Relaxed structures: Ca(OH)2 on PtSSe

In the stack, the two sheets are strained by up to about 3% to share a cell.

The stack (Ca7H14O14Pt7S7Se7), relaxed in r2SCAN+rVV10:
56
Lattice="9.5095 0 0 -4.7547 8.2355 0 0 0 23.1952" pbc="T T F"
S 4.076 0.784 6.996
S 0.679 1.961 6.992
S 6.793 3.137 6.996
S 3.396 4.314 6.996
S 0 5.49 6.993
S -3.396 6.667 6.992
S 2.717 7.844 6.993
Pt 9.508 0 8.22
Pt 6.111 1.176 8.226
Pt 2.718 2.356 8.225
Pt -0.679 3.528 8.224
Pt 5.437 4.704 8.224
Pt 2.037 5.882 8.224
Pt -1.358 7.06 8.223
Se 2.035 0.396 9.575
Se 8.149 1.566 9.585
Se 4.756 2.746 9.593
Se 1.356 3.924 9.592
Se -2.032 5.1 9.586
Se 4.077 6.272 9.575
Se 0.678 7.448 9.591
H 5.744 0.954 11.987
H -0.371 2.131 11.992
H 3.026 3.307 11.988
H 6.424 4.485 11.991
H 0.311 5.661 11.987
H 3.708 6.835 11.998
H -2.408 8.015 11.998
O 5.745 0.957 12.95
O -0.364 2.134 12.955
O 3.027 3.307 12.951
O 6.418 4.48 12.954
O 0.309 5.659 12.95
O 3.702 6.843 12.961
O -2.404 8.007 12.961
Ca 0.311 0.17 14.094
Ca 3.706 1.346 14.094
Ca 7.103 2.523 14.094
Ca 0.989 3.699 14.093
Ca 4.385 4.877 14.094
Ca -1.728 6.052 14.094
Ca 1.668 7.229 14.094
O 7.781 0.563 15.229
O 1.669 1.739 15.229
O 5.065 2.915 15.229
O -1.048 4.092 15.23
O 2.348 5.268 15.229
O 5.744 6.444 15.23
O -0.369 7.621 15.23
H 7.782 0.562 16.192
H 1.669 1.739 16.192
H 5.065 2.915 16.192
H -1.048 4.092 16.193
H 2.348 5.268 16.192
H 5.744 6.444 16.193
H -0.369 7.621 16.193
